Relaxed structures: Zr3Ti2Pt3

One point defect at a time was put into Zr3Ti2Pt3: Ti vacancy; Zr-on-Pt antisite; Ti interstitial. The perfect cell has 32 atoms. Its lattice was held, and the atoms relaxed.

Zr3Ti2Pt3 (P63/mcm), relaxed in r2SCAN:
{"group": "P6_3/mcm", "cell": {"a": 8.116, "c": 5.156}, "sites": [["Pt", "6g", 0, 0.4051, 0.75], ["Ti", "4d", "1/3", "2/3", 0], ["Zr", "6g", 0, 0.2512, 0.25]]}

Zr3Ti2Pt3 (P63/mcm), relaxed in PBEsol:
{"group": "P6_3/mcm", "cell": {"a": 8.06, "c": 5.097}, "sites": [["Pt", "6g", 0, 0.4066, 0.25], ["Ti", "4d", "1/3", "2/3", 0], ["Zr", "6g", 0, 0.2499, 0.75]]}

A neutral Ti vacancy in Zr3Ti2Pt3 (P63/mcm), 32-atom cell, relaxed in r2SCAN:
{"group": "P312", "cell": {"a": 8.116, "c": 10.311}, "sites": [["Pt", "6l", 0.0033, 0.4069, 0.3735], ["Pt", "6l", 0.4026, 0.003, 0.8739], ["Ti", "1d", "1/3", "2/3", 0.5], ["Ti", "1e", "2/3", "1/3", 0], ["Ti", "1f", "2/3", "1/3", 0.5], ["Ti", "2h", "1/3", "2/3", 0.217], ["Ti", "2i", "2/3", "1/3", 0.2479], ["Zr", "6l", 0.0031, 0.2543, 0.6252], ["Zr", "6l", 0.2523, 0.0018, 0.1236]]}

A neutral Ti vacancy in Zr3Ti2Pt3 (P63/mcm), 32-atom cell, relaxed in PBEsol:
{"group": "P312", "cell": {"a": 8.06, "c": 10.195}, "sites": [["Pt", "6l", 0.0031, 0.4083, 0.3735], ["Pt", "6l", 0.4037, 0.002, 0.8746], ["Ti", "1d", "1/3", "2/3", 0.5], ["Ti", "1e", "2/3", "1/3", 0], ["Ti", "1f", "2/3", "1/3", 0.5], ["Ti", "2h", "1/3", "2/3", 0.2177], ["Ti", "2i", "2/3", "1/3", 0.248], ["Zr", "6l", 0.0028, 0.2531, 0.6252], ["Zr", "6l", 0.2512, 0.0017, 0.1237]]}

A neutral Zr-on-Pt antisite in Zr3Ti2Pt3 (P63/mcm), 32-atom cell, relaxed in r2SCAN:
{"group": "Amm2", "cell": {"a": 10.311, "b": 14.058, "c": 8.116}, "sites": [["Pt", "2a", 0, 0, 0.5916], ["Pt", "4c", 0.2464, 0, 0.4048], ["Pt", "4d", 0, 0.2032, 0.1968], ["Pt", "4e", 0.5, 0.2037, 0.204], ["Pt", "8f", 0.2502, 0.2008, 0.7951], ["Ti", "8f", 0.1241, 0.167, 0.4948], ["Ti", "8f", 0.3738, 0.1731, 0.4976], ["Zr", "2a", 0, 0, 0.2482], ["Zr", "2b", 0.5, 0, 0.2601], ["Zr", "2b", 0.5, 0, 0.5958], ["Zr", "4c", 0.2407, 0, 0.7576], ["Zr", "4d", 0, 0.1258, 0.8727], ["Zr", "4e", 0.5, 0.1199, 0.8823], ["Zr", "8f", 0.2498, 0.1243, 0.1295]]}

A neutral Zr-on-Pt antisite in Zr3Ti2Pt3 (P63/mcm), 32-atom cell, relaxed in PBEsol:
{"group": "Amm2", "cell": {"a": 10.195, "b": 13.959, "c": 8.06}, "sites": [["Pt", "2b", 0.5, 0, 0.4107], ["Pt", "4c", 0.2537, 0, 0.5941], ["Pt", "4d", 0, 0.204, 0.7953], ["Pt", "4e", 0.5, 0.2041, 0.802], ["Pt", "8f", 0.2505, 0.202, 0.205], ["Ti", "8f", 0.1261, 0.1717, 0.5022], ["Ti", "8f", 0.3756, 0.1673, 0.5047], ["Zr", "2a", 0, 0, 0.4027], ["Zr", "2a", 0, 0, 0.7415], ["Zr", "2b", 0.5, 0, 0.7533], ["Zr", "4c", 0.2586, 0, 0.2424], ["Zr", "4d", 0, 0.1199, 0.1177], ["Zr", "4e", 0.5, 0.1248, 0.1267], ["Zr", "8f", 0.25, 0.1241, 0.872]]}

A neutral Ti interstitial in Zr3Ti2Pt3 (P63/mcm), 32-atom cell, relaxed in r2SCAN:
{"group": "Amm2", "cell": {"a": 10.311, "b": 14.058, "c": 8.116}, "sites": [["Pt", "2a", 0, 0, 0.6055], ["Pt", "2b", 0.5, 0, 0.6245], ["Pt", "4c", 0.2452, 0, 0.4217], ["Pt", "4d", 0, 0.1999, 0.2073], ["Pt", "4e", 0.5, 0.1847, 0.1982], ["Pt", "8f", 0.2401, 0.2069, 0.8], ["Ti", "2b", 0.5, 0, 0.3169], ["Ti", "8f", 0.1234, 0.1662, 0.507], ["Ti", "8f", 0.3692, 0.1664, 0.5061], ["Zr", "2a", 0, 0, 0.2575], ["Zr", "2b", 0.5, 0, 0.0158], ["Zr", "4c", 0.2559, 0, 0.7695], ["Zr", "4d", 0, 0.1254, 0.8823], ["Zr", "4e", 0.5, 0.1526, 0.8527], ["Zr", "8f", 0.2558, 0.1189, 0.1285]]}

A neutral Ti interstitial in Zr3Ti2Pt3 (P63/mcm), 32-atom cell, relaxed in PBEsol:
{"group": "Amm2", "cell": {"a": 10.195, "b": 13.959, "c": 8.06}, "sites": [["Pt", "2a", 0, 0, 0.6268], ["Pt", "2b", 0.5, 0, 0.6043], ["Pt", "4c", 0.2551, 0, 0.4228], ["Pt", "4d", 0, 0.1833, 0.1972], ["Pt", "4e", 0.5, 0.2004, 0.2076], ["Pt", "8f", 0.2605, 0.2073, 0.7996], ["Ti", "2a", 0, 0, 0.3182], ["Ti", "8f", 0.1294, 0.1666, 0.5065], ["Ti", "8f", 0.3759, 0.1661, 0.5067], ["Zr", "2a", 0, 0, 0.0152], ["Zr", "2b", 0.5, 0, 0.2569], ["Zr", "4c", 0.2442, 0, 0.7705], ["Zr", "4d", 0, 0.1532, 0.8524], ["Zr", "4e", 0.5, 0.1249, 0.8824], ["Zr", "8f", 0.2446, 0.1184, 0.1279]]}
